Relaxed structures: Fm-3m BaF2(111) on Cmcm La3TaO7(110)

6 cells of BaF2(111) on 2 of La3TaO7(110), with [1-21] along [001]; the film is strained by +3.2% and +2.8% in the plane and −2.4% along its normal. The learned potential PET-MAD placed the film on the substrate, for up to three pairs of terminations. DFT then relaxed up to 6 Å on each side of the interface, with the rest of the substrate held and the rest of the film rigid, and the same atoms of each slab alone.

The interface (36 Ba, 72 F, 36 La, 84 O and 12 Ta atoms), relaxed in r2SCAN+rVV10:
240
Lattice="0 7.7489 0 -13.4709 0 0 0 0 53.76" pbc="T T F"
O -11.168 1.428 6.724
O -4.432 1.428 6.724
La -12.294 0.002 7.732
La -5.559 0.002 7.732
La -9.464 2.03 7.984
La -2.728 2.03 7.984
O -7.25 1.352 8.365
O -0.514 1.352 8.365
O -10.121 7.594 8.767
O -3.386 7.594 8.767
O -9.819 4.165 8.875
O -3.084 4.165 8.875
O -10.868 1.977 10.198
O -4.133 1.977 10.198
O -12.438 7.422 10.228
O -5.702 7.422 10.228
O -12.45 4.251 10.393
O -5.714 4.251 10.393
La -7.663 5.769 10.418
La -0.927 5.769 10.418
Ta -10.549 3.9 10.623
Ta -3.813 3.9 10.623
Ta -10.497 0.011 10.673
Ta -3.762 0.011 10.673
La -6.824 1.972 10.683
La -0.088 1.972 10.683
O -8.585 0.261 11.07
O -1.85 0.261 11.07
O -8.544 3.628 11.132
O -1.809 3.628 11.132
O -10.226 5.852 11.069
O -3.49 5.852 11.069
O -10.893 0.291 12.575
O -4.158 0.291 12.575
O -10.804 3.633 12.598
O -4.069 3.633 12.598
O -7.34 5.842 12.624
O -0.605 5.842 12.624
O -7.106 1.937 13.038
O -0.371 1.937 13.038
La -11.779 5.812 13.233
La -5.043 5.812 13.233
La -8.416 0 13.689
La -1.681 0 13.689
La -8.416 3.875 13.689
La -1.681 3.875 13.689
La -11.789 1.937 14.145
La -5.054 1.937 14.145
O -9.726 5.812 14.34
O -2.991 5.812 14.34
O -9.511 1.937 14.659
O -2.776 1.937 14.659
O -12.675 4.141 14.874
O -5.939 4.141 14.874
O -12.675 7.482 14.874
O -5.939 7.482 14.874
O -13.321 1.937 16.406
O -6.585 1.937 16.406
O -8.247 4.141 16.43
O -1.511 4.141 16.43
O -8.247 7.482 16.43
O -1.511 7.482 16.43
La -10.105 5.812 16.644
La -3.369 5.812 16.644
Ta -13.048 0 16.811
Ta -6.312 0 16.811
Ta -13.048 3.875 16.811
Ta -6.312 3.875 16.811
La -9.255 1.937 16.977
La -2.52 1.937 16.977
O -11.113 0.267 17.191
O -4.378 0.267 17.191
O -11.113 3.608 17.191
O -4.378 3.608 17.191
O -12.775 5.812 17.215
O -6.039 5.812 17.215
O -13.421 0.267 18.747
O -6.685 0.267 18.747
O -13.421 3.608 18.747
O -6.685 3.608 18.747
O -9.849 5.812 18.962
O -3.113 5.812 18.962
O -9.633 1.937 19.281
O -2.898 1.937 19.281
La -7.571 5.812 19.476
La -0.835 5.812 19.476
La -10.944 0 19.932
La -4.208 0 19.932
La -10.944 3.875 19.932
La -4.208 3.875 19.932
La -7.581 1.937 20.388
La -0.846 1.937 20.388
O -12.295 5.82 20.677
O -5.586 5.758 20.671
O -12.017 1.933 21.019
O -5.269 1.958 20.977
O -8.549 4.147 20.983
O -1.808 7.507 21.049
O -1.738 4.158 21.057
O -8.57 7.511 21.053
O -4.084 7.482 22.419
O -10.807 4.126 22.526
O -9.155 1.971 22.578
O -2.391 1.967 22.573
O -4.036 4.127 22.578
O -10.788 7.502 22.669
Ta -8.901 3.932 22.893
Ta -2.084 0.002 23.003
Ta -8.781 0.055 23.036
Ta -2.126 3.885 22.965
La -5.812 5.814 22.962
La -12.543 5.855 23.015
O -6.868 0.375 23.239
La -4.908 1.85 23.179
La -11.698 1.909 23.225
O -0.206 0.384 23.303
O -6.957 3.518 23.268
O -0.181 3.55 23.423
O -8.466 5.84 23.389
O -1.759 5.844 23.418
O -2.992 0.251 24.707
O -9.267 3.708 24.807
O -9.29 0.284 24.882
O -2.515 3.717 24.875
O -5.471 5.045 25.33
O -12.008 5.277 25.31
La -7.128 3.535 25.704
La -9.829 5.93 25.723
La -3.265 5.867 25.654
La -0.304 3.793 25.892
O -1.356 5.468 26.835
O -8.156 4.981 27.069
F -12.07 2.706 27.259
F -6.348 2.332 27.765
F -1.693 2.451 27.923
F -4.079 6.352 27.994
F -10.257 6.925 28.067
Ba -4.011 1.178 28.767
Ba -13.129 0.932 28.92
Ba -8.6 1.101 28.851
Ba -6.314 5.038 28.861
Ba -10.996 4.463 28.999
Ba -1.815 5 29.205
F -6.428 7.572 29.598
F -8.497 3.592 29.735
F -4.143 3.657 29.684
F -12.799 6.219 29.698
F -2 7.642 29.748
F -13.267 3.435 29.837
F -10.828 1.764 29.858
F -4.18 1.084 31.41
F -8.573 0.939 31.453
F -10.786 4.938 31.536
F -6.381 4.955 31.509
F -13.167 1.027 31.61
F -1.933 4.929 31.808
Ba -10.937 7.544 32.304
Ba -13.102 3.636 32.4
Ba -8.632 3.609 32.365
Ba -4.16 3.625 32.393
Ba -6.375 7.504 32.359
Ba -1.888 7.533 32.397
F -10.88 2.346 33.207
F -6.389 2.346 33.207
F -1.899 2.346 33.207
F -13.125 6.221 33.207
F -8.635 6.221 33.207
F -4.144 6.221 33.207
F -13.125 3.635 35.012
F -8.635 3.635 35.012
F -4.145 3.635 35.012
F -10.88 7.51 35.012
F -6.39 7.51 35.012
F -1.899 7.51 35.012
Ba -10.88 2.345 35.844
Ba -6.389 2.345 35.844
Ba -1.899 2.345 35.844
Ba -13.125 6.219 35.844
Ba -8.635 6.219 35.844
Ba -4.144 6.219 35.844
F -13.125 1.055 36.675
F -8.635 1.055 36.675
F -4.144 1.055 36.675
F -10.88 4.929 36.675
F -6.389 4.929 36.675
F -1.899 4.929 36.675
F -10.88 2.344 38.48
F -6.39 2.344 38.48
F -1.899 2.344 38.48
F -13.125 6.218 38.48
F -8.635 6.218 38.48
F -4.145 6.218 38.48
Ba -13.125 1.053 39.311
Ba -8.635 1.053 39.311
Ba -4.144 1.053 39.311
Ba -10.88 4.928 39.311
Ba -6.389 4.928 39.311
Ba -1.899 4.928 39.311
F -13.125 3.638 40.142
F -8.635 3.638 40.142
F -4.144 3.638 40.142
F -10.88 7.512 40.142
F -6.389 7.512 40.142
F -1.899 7.512 40.142
F -13.125 1.052 41.947
F -8.635 1.052 41.947
F -4.145 1.052 41.947
F -10.88 4.927 41.947
F -6.39 4.927 41.947
F -1.899 4.927 41.947
Ba -13.132 3.636 42.794
Ba -8.642 3.636 42.794
Ba -4.151 3.636 42.794
Ba -10.887 7.511 42.794
Ba -6.396 7.511 42.794
Ba -1.906 7.511 42.794
F -10.879 2.349 43.644
F -6.389 2.349 43.644
F -1.898 2.349 43.644
F -13.124 6.223 43.644
F -8.634 6.223 43.644
F -4.144 6.223 43.644
F -13.126 3.632 45.411
F -8.635 3.632 45.411
F -4.145 3.632 45.411
F -10.88 7.507 45.411
F -6.39 7.507 45.411
F -1.9 7.507 45.411
Ba -10.883 2.34 46.252
Ba -6.393 2.34 46.252
Ba -1.903 2.34 46.252
Ba -13.129 6.214 46.252
Ba -8.638 6.214 46.252
Ba -4.148 6.214 46.252
F -13.124 1.053 46.985
F -8.633 1.053 46.985
F -4.143 1.053 46.985
F -10.878 4.927 46.985
F -6.388 4.927 46.985
F -1.898 4.927 46.985

The strained slab of Fm-3m BaF2(111) alone (36 Ba and 72 F atoms), relaxed in r2SCAN+rVV10:
108
Lattice="0 7.7489 0 -13.4709 0 0 0 0 32" pbc="T T F"
F -10.88 2.347 6.593
F -6.391 2.347 6.595
F -1.903 2.349 6.596
F -13.129 6.224 6.594
F -8.639 6.222 6.598
F -4.146 6.224 6.596
Ba -13.132 1.056 7.329
Ba -8.64 1.059 7.324
Ba -4.148 1.056 7.326
Ba -10.883 4.932 7.325
Ba -6.394 4.93 7.325
Ba -1.904 4.932 7.326
F -13.126 3.641 8.169
F -8.637 3.641 8.167
F -4.147 3.641 8.168
F -10.88 7.514 8.164
F -6.391 7.517 8.165
F -1.901 7.518 8.168
F -13.126 1.059 9.935
F -8.638 1.06 9.932
F -4.147 1.06 9.933
F -10.882 4.934 9.933
F -6.393 4.934 9.931
F -1.902 4.936 9.933
Ba -13.129 3.645 10.784
Ba -8.64 3.644 10.783
Ba -4.149 3.644 10.784
Ba -10.884 7.52 10.784
Ba -6.394 7.518 10.782
Ba -1.904 7.518 10.785
F -10.881 2.354 11.63
F -6.39 2.354 11.63
F -1.9 2.354 11.63
F -13.126 6.229 11.63
F -8.636 6.229 11.63
F -4.145 6.229 11.63
F -13.126 3.643 13.435
F -8.636 3.643 13.435
F -4.146 3.643 13.435
F -10.881 7.518 13.435
F -6.391 7.518 13.435
F -1.9 7.518 13.435
Ba -10.881 2.353 14.266
Ba -6.39 2.353 14.266
Ba -1.9 2.353 14.266
Ba -13.126 6.228 14.266
Ba -8.636 6.228 14.266
Ba -4.145 6.228 14.266
F -13.126 1.063 15.097
F -8.636 1.063 15.097
F -4.145 1.063 15.097
F -10.881 4.937 15.097
F -6.39 4.937 15.097
F -1.9 4.937 15.097
F -10.881 2.352 16.902
F -6.391 2.352 16.902
F -1.9 2.352 16.902
F -13.126 6.226 16.902
F -8.636 6.226 16.902
F -4.146 6.226 16.902
Ba -13.126 1.062 17.733
Ba -8.636 1.062 17.733
Ba -4.145 1.062 17.733
Ba -10.881 4.936 17.733
Ba -6.39 4.936 17.733
Ba -1.9 4.936 17.733
F -13.126 3.646 18.565
F -8.636 3.646 18.565
F -4.145 3.646 18.565
F -10.881 7.52 18.565
F -6.39 7.52 18.565
F -1.9 7.52 18.565
F -13.126 1.06 20.37
F -8.636 1.06 20.37
F -4.146 1.06 20.37
F -10.881 4.935 20.37
F -6.391 4.935 20.37
F -1.9 4.935 20.37
Ba -13.133 3.644 21.216
Ba -8.642 3.644 21.216
Ba -4.152 3.644 21.216
Ba -10.888 7.519 21.216
Ba -6.397 7.519 21.216
Ba -1.907 7.519 21.216
F -10.88 2.357 22.066
F -6.39 2.357 22.066
F -1.899 2.357 22.066
F -13.125 6.231 22.066
F -8.635 6.231 22.066
F -4.144 6.231 22.066
F -13.126 3.641 23.834
F -8.636 3.641 23.834
F -4.146 3.641 23.834
F -10.881 7.515 23.834
F -6.391 7.515 23.834
F -1.901 7.515 23.834
Ba -10.884 2.348 24.675
Ba -6.394 2.348 24.675
Ba -1.904 2.348 24.675
Ba -13.13 6.223 24.675
Ba -8.639 6.223 24.675
Ba -4.149 6.223 24.675
F -13.124 1.061 25.407
F -8.634 1.061 25.407
F -4.144 1.061 25.407
F -10.879 4.936 25.407
F -6.389 4.936 25.407
F -1.899 4.936 25.407

The interface (36 Ba, 72 F, 36 La, 84 O and 12 Ta atoms), relaxed in r2SCAN+rVV10:
240
Lattice="0 7.7489 0 -13.4709 0 0 0 0 53.76" pbc="T T F"
La -12.542 7.46 7.395
La -5.806 7.46 7.395
O -7.102 5.897 7.684
O -0.366 5.897 7.684
O -7.123 1.553 7.886
O -0.387 1.553 7.886
La -9.271 2.221 7.928
La -2.535 2.221 7.928
O -10.286 0.122 8.195
O -3.55 0.122 8.195
O -10.578 4.067 8.264
O -3.842 4.067 8.264
O -12.449 7.399 9.816
O -5.714 7.399 9.816
O -10.97 1.979 9.937
O -4.234 1.979 9.937
La -7.648 5.717 9.868
La -0.913 5.717 9.868
O -8.654 3.411 9.988
O -1.919 3.411 9.988
Ta -10.513 0.047 10.196
Ta -3.777 0.047 10.196
Ta -10.69 3.961 10.159
Ta -3.955 3.961 10.159
La -6.746 1.91 10.277
La -0.011 1.91 10.277
O -12.562 4.203 10.394
O -5.826 4.203 10.394
O -8.613 0.313 10.465
O -1.878 0.313 10.465
O -10.191 5.848 10.489
O -3.456 5.848 10.489
O -10.864 0.252 12.114
O -4.128 0.252 12.114
O -10.579 3.675 12.168
O -3.843 3.675 12.168
O -7.368 5.85 12.266
O -0.632 5.85 12.266
O -7.106 1.937 12.614
O -0.371 1.937 12.614
La -11.779 5.812 12.808
La -5.043 5.812 12.808
La -8.416 0 13.264
La -1.681 0 13.264
La -8.416 3.875 13.264
La -1.681 3.875 13.264
La -11.789 1.937 13.721
La -5.054 1.937 13.721
O -9.726 5.812 13.915
O -2.991 5.812 13.915
O -9.511 1.937 14.234
O -2.776 1.937 14.234
O -12.675 4.141 14.45
O -5.939 4.141 14.45
O -12.675 7.482 14.45
O -5.939 7.482 14.45
O -13.321 1.937 15.981
O -6.585 1.937 15.981
O -8.247 4.141 16.005
O -1.511 4.141 16.005
O -8.247 7.482 16.005
O -1.511 7.482 16.005
La -10.105 5.812 16.22
La -3.369 5.812 16.22
Ta -13.048 0 16.386
Ta -6.312 0 16.386
Ta -13.048 3.875 16.386
Ta -6.312 3.875 16.386
La -9.255 1.937 16.552
La -2.52 1.937 16.552
O -11.113 0.267 16.767
O -4.378 0.267 16.767
O -11.113 3.608 16.767
O -4.378 3.608 16.767
O -12.775 5.812 16.791
O -6.039 5.812 16.791
O -13.421 0.267 18.322
O -6.685 0.267 18.322
O -13.421 3.608 18.322
O -6.685 3.608 18.322
O -9.849 5.812 18.538
O -3.113 5.812 18.538
O -9.633 1.937 18.857
O -2.898 1.937 18.857
La -7.571 5.812 19.052
La -0.835 5.812 19.052
La -10.944 0 19.508
La -4.208 0 19.508
La -10.944 3.875 19.508
La -4.208 3.875 19.508
La -7.581 1.937 19.964
La -0.846 1.937 19.964
O -12.307 5.748 20.241
O -5.547 5.838 20.243
O -11.983 2.023 20.497
O -5.284 1.909 20.579
O -1.831 4.15 20.571
O -8.592 7.476 20.615
O -2.037 7.563 20.587
O -8.512 4.137 20.699
O -10.791 7.435 22.085
O -9.15 1.934 22.215
O -2.47 2.019 22.231
O -4.066 4.192 22.18
O -0.07 0.392 22.353
Ta -2.179 3.998 22.483
O -10.724 4.2 22.506
La -12.572 5.848 22.524
La -5.9 5.855 22.546
Ta -1.944 0.155 22.579
Ta -8.813 3.804 22.596
Ta -8.838 7.693 22.593
O -6.954 0.337 22.715
La -11.693 1.843 22.847
O -0.225 3.543 22.843
O -1.649 5.902 22.821
O -3.966 7.382 22.794
La -5.01 1.871 22.962
O -6.866 3.57 22.988
O -8.485 5.794 23.04
O -9.581 0.147 24.408
O -1.959 0.351 24.481
O -2.472 4.007 24.467
O -9.034 3.583 24.601
O -5.36 5.491 24.852
La -3.261 6.233 24.899
O -12.318 5.386 25.018
La -10.05 5.628 25.097
O -12.218 2.044 25.169
La -0.271 3.589 25.228
O -5.481 1.924 25.309
La -6.735 3.721 25.45
F -8.017 5.898 26.415
Ba -10.257 1.591 26.574
F -10.215 4.219 27.189
F -3.272 7.166 27.209
F -1.143 3.796 27.526
F -7.829 2.352 27.566
F -12.115 7.628 27.62
Ba -5.378 1.046 27.722
F -5.579 3.752 27.773
Ba -0.894 1.049 28.14
Ba -3.382 4.859 28.447
Ba -12.306 5.194 28.381
Ba -7.917 4.809 28.617
F -3.258 2.227 28.967
F -12.414 2.601 28.972
F -5.686 6.337 29.078
F -1.155 6.338 29.123
F -9.998 6.072 29.265
F -1.054 1.135 30.82
F -5.646 1.224 30.795
F -3.354 4.994 30.962
F -12.337 5.068 30.976
F -9.992 1.216 31.104
F -7.785 4.976 31.139
Ba -12.253 2.439 31.661
Ba -3.328 2.389 31.708
Ba -5.582 6.373 31.746
Ba -7.829 2.395 31.848
Ba -1.068 6.328 31.778
Ba -10.087 6.398 31.781
F -10.059 3.74 32.588
F -5.569 3.74 32.588
F -1.079 3.74 32.588
F -12.304 7.615 32.588
F -7.814 7.615 32.588
F -3.324 7.615 32.588
F -12.305 2.451 34.393
F -7.814 2.451 34.393
F -3.324 2.451 34.393
F -10.06 6.326 34.393
F -5.569 6.326 34.393
F -1.079 6.326 34.393
Ba -10.059 3.742 35.224
Ba -5.569 3.742 35.224
Ba -1.079 3.742 35.224
Ba -12.304 7.616 35.224
Ba -7.814 7.616 35.224
Ba -3.324 7.616 35.224
F -10.059 1.157 36.056
F -5.569 1.157 36.056
F -1.079 1.157 36.056
F -12.304 5.032 36.056
F -7.814 5.032 36.056
F -3.324 5.032 36.056
F -10.06 3.743 37.861
F -5.569 3.743 37.861
F -1.079 3.743 37.861
F -12.305 7.617 37.861
F -7.814 7.617 37.861
F -3.324 7.617 37.861
Ba -10.059 1.159 38.692
Ba -5.569 1.159 38.692
Ba -1.079 1.159 38.692
Ba -12.304 5.033 38.692
Ba -7.814 5.033 38.692
Ba -3.324 5.033 38.692
F -12.304 2.449 39.523
F -7.814 2.449 39.523
F -3.324 2.449 39.523
F -10.059 6.323 39.523
F -5.569 6.323 39.523
F -1.079 6.323 39.523
F -10.06 1.16 41.328
F -5.569 1.16 41.328
F -1.079 1.16 41.328
F -12.305 5.034 41.328
F -7.814 5.034 41.328
F -3.324 5.034 41.328
Ba -12.311 2.45 42.174
Ba -7.821 2.45 42.174
Ba -3.331 2.45 42.174
Ba -10.066 6.325 42.174
Ba -5.576 6.325 42.174
Ba -1.086 6.325 42.174
F -10.059 3.738 43.024
F -5.568 3.738 43.024
F -1.078 3.738 43.024
F -12.304 7.612 43.024
F -7.813 7.612 43.024
F -3.323 7.612 43.024
F -12.305 2.454 44.792
F -7.815 2.454 44.792
F -3.324 2.454 44.792
F -10.06 6.329 44.792
F -5.569 6.329 44.792
F -1.079 6.329 44.792
Ba -10.063 3.747 45.633
Ba -5.573 3.747 45.633
Ba -1.082 3.747 45.633
Ba -12.308 7.621 45.633
Ba -7.818 7.621 45.633
Ba -3.328 7.621 45.633
F -10.058 1.159 46.366
F -5.568 1.159 46.366
F -1.077 1.159 46.366
F -12.303 5.034 46.366
F -7.813 5.034 46.366
F -3.322 5.034 46.366

The interface (36 Ba, 72 F, 36 La, 84 O and 12 Ta atoms), relaxed in r2SCAN+rVV10:
240
Lattice="0 7.7489 0 -13.4709 0 0 0 0 56" pbc="T T F"
O -11.256 6.614 7.419
O -4.521 6.614 7.419
La -9.476 5.746 8.347
La -2.741 5.746 8.347
La -12.337 7.738 8.832
La -5.601 7.738 8.832
O -7.397 6.452 9.058
O -0.661 6.452 9.058
O -10.229 7.333 9.876
O -3.493 7.333 9.876
O -9.849 4.261 9.972
O -3.114 4.261 9.972
O -12.527 7.537 11.344
O -5.792 7.537 11.344
O -11 1.951 11.372
O -4.265 1.951 11.372
O -12.48 4.189 11.519
O -5.745 4.189 11.519
La -7.606 5.791 11.462
La -0.87 5.791 11.462
Ta -10.561 3.84 11.728
Ta -3.826 3.84 11.728
Ta -10.531 0.029 11.77
Ta -3.796 0.029 11.77
La -6.874 2.006 11.904
La -0.139 2.006 11.904
O -8.619 0.316 12.105
O -1.884 0.316 12.105
O -8.582 3.607 12.246
O -1.847 3.607 12.246
O -10.322 5.845 12.196
O -3.586 5.845 12.196
O -10.881 0.274 13.689
O -4.146 0.274 13.689
O -10.819 3.614 13.704
O -4.083 3.614 13.704
O -7.341 5.863 13.77
O -0.605 5.863 13.77
O -7.106 1.937 14.148
O -0.371 1.937 14.148
La -11.779 5.812 14.342
La -5.043 5.812 14.342
La -8.416 0 14.799
La -1.681 0 14.799
La -8.416 3.875 14.799
La -1.681 3.875 14.799
La -11.789 1.937 15.255
La -5.054 1.937 15.255
O -9.726 5.812 15.449
O -2.991 5.812 15.449
O -9.511 1.937 15.769
O -2.776 1.937 15.769
O -12.675 4.141 15.984
O -5.939 4.141 15.984
O -12.675 7.482 15.984
O -5.939 7.482 15.984
O -13.321 1.937 17.515
O -6.585 1.937 17.515
O -8.247 4.141 17.539
O -1.511 4.141 17.539
O -8.247 7.482 17.539
O -1.511 7.482 17.539
La -10.105 5.812 17.754
La -3.369 5.812 17.754
Ta -13.048 0 17.92
Ta -6.312 0 17.92
Ta -13.048 3.875 17.92
Ta -6.312 3.875 17.92
La -9.255 1.937 18.086
La -2.52 1.937 18.086
O -11.113 0.267 18.301
O -4.378 0.267 18.301
O -11.113 3.608 18.301
O -4.378 3.608 18.301
O -12.775 5.812 18.325
O -6.039 5.812 18.325
O -13.421 0.267 19.856
O -6.685 0.267 19.856
O -13.421 3.608 19.856
O -6.685 3.608 19.856
O -9.849 5.812 20.072
O -3.113 5.812 20.072
O -9.633 1.937 20.391
O -2.898 1.937 20.391
La -7.571 5.812 20.586
La -0.835 5.812 20.586
La -10.944 0 21.042
La -4.208 0 21.042
La -10.944 3.875 21.042
La -4.208 3.875 21.042
La -7.581 1.937 21.498
La -0.846 1.937 21.498
O -12.314 5.784 21.798
O -5.585 5.781 21.847
O -12.019 1.999 22.059
O -5.273 1.983 22.06
O -8.567 7.486 22.114
O -1.834 7.502 22.128
O -8.496 4.132 22.177
O -1.776 4.163 22.167
O -10.797 7.502 23.523
O -9.056 1.958 23.637
O -4.03 7.471 23.624
O -2.312 1.985 23.662
O -10.753 4.166 23.773
O -4.004 4.163 23.832
La -12.451 5.895 23.986
Ta -8.842 3.887 24.099
Ta -2.094 3.892 24.073
La -5.749 5.865 24.068
Ta -8.811 7.701 24.071
Ta -2.047 7.695 24.114
O -6.911 0.32 24.308
O -0.133 0.333 24.269
La -11.728 1.908 24.343
La -4.958 1.858 24.377
O -0.095 3.656 24.497
O -8.422 5.816 24.456
O -1.62 5.828 24.508
O -6.864 3.633 24.591
O -9.652 0.369 25.791
O -2.724 0.469 25.843
O -9.218 3.356 25.987
O -2.348 3.511 26.043
O -5.226 2.175 26.806
O -12.129 2.428 26.902
La -0.241 3.996 26.942
La -7.056 3.477 27.021
La -10.108 1.714 27.491
La -3.078 1.901 27.528
F -6.405 5.482 27.961
O -1.236 2.991 28.703
F -13.106 5.595 28.663
O -8.42 2.744 28.783
F -2.375 0.125 29.405
F -10.878 0.19 29.498
F -4.26 3.529 29.612
Ba -0.024 1.216 30.185
Ba -2.078 4.973 30.302
Ba -11.177 5.334 30.378
F -6.528 7.619 30.438
Ba -6.428 5.06 30.465
Ba -8.655 1.151 30.707
Ba -4.397 1.166 30.748
F -11.289 2.777 31.079
F -8.895 6.176 31.246
F -4.194 6.245 31.318
F -13.374 6.412 31.295
F -2.099 2.458 31.423
F -6.552 2.597 31.468
F -13.306 1.24 32.981
F -2.061 5.078 33.042
F -11.126 5.158 33.022
F -6.584 5.128 33.157
F -4.346 1.212 33.266
F -8.893 1.26 33.255
Ba -11.153 2.556 33.876
Ba -13.355 6.436 33.918
Ba -6.599 2.547 34.035
Ba -2.067 2.537 33.967
Ba -8.837 6.371 33.951
Ba -4.327 6.354 33.958
F -13.336 3.82 34.785
F -8.845 3.82 34.785
F -4.355 3.82 34.785
F -11.09 7.694 34.785
F -6.6 7.694 34.785
F -2.11 7.694 34.785
F -11.091 2.531 36.59
F -6.6 2.531 36.59
F -2.11 2.531 36.59
F -13.336 6.405 36.59
F -8.846 6.405 36.59
F -4.355 6.405 36.59
Ba -13.335 3.821 37.422
Ba -8.845 3.821 37.422
Ba -4.355 3.821 37.422
Ba -11.09 7.696 37.422
Ba -6.6 7.696 37.422
Ba -2.11 7.696 37.422
F -13.336 1.237 38.253
F -8.845 1.237 38.253
F -4.355 1.237 38.253
F -11.09 5.111 38.253
F -6.6 5.111 38.253
F -2.11 5.111 38.253
F -13.336 3.822 40.058
F -8.846 3.822 40.058
F -4.355 3.822 40.058
F -11.091 7.697 40.058
F -6.6 7.697 40.058
F -2.11 7.697 40.058
Ba -13.335 1.238 40.889
Ba -8.845 1.238 40.889
Ba -4.355 1.238 40.889
Ba -11.09 5.113 40.889
Ba -6.6 5.113 40.889
Ba -2.11 5.113 40.889
F -11.09 2.528 41.72
F -6.6 2.528 41.72
F -2.11 2.528 41.72
F -13.336 6.403 41.72
F -8.845 6.403 41.72
F -4.355 6.403 41.72
F -13.336 1.239 43.525
F -8.846 1.239 43.525
F -4.355 1.239 43.525
F -11.091 5.114 43.525
F -6.6 5.114 43.525
F -2.11 5.114 43.525
Ba -11.097 2.53 44.372
Ba -6.607 2.53 44.372
Ba -2.117 2.53 44.372
Ba -13.342 6.404 44.372
Ba -8.852 6.404 44.372
Ba -4.362 6.404 44.372
F -13.335 3.817 45.222
F -8.845 3.817 45.222
F -4.354 3.817 45.222
F -11.09 7.692 45.222
F -6.599 7.692 45.222
F -2.109 7.692 45.222
F -11.091 2.534 46.989
F -6.601 2.534 46.989
F -2.11 2.534 46.989
F -13.336 6.408 46.989
F -8.846 6.408 46.989
F -4.356 6.408 46.989
Ba -13.339 3.826 47.83
Ba -8.849 3.826 47.83
Ba -4.359 3.826 47.83
Ba -11.094 7.701 47.83
Ba -6.604 7.701 47.83
Ba -2.114 7.701 47.83
F -13.334 1.239 48.563
F -8.844 1.239 48.563
F -4.354 1.239 48.563
F -11.089 5.113 48.563
F -6.599 5.113 48.563
F -2.108 5.113 48.563
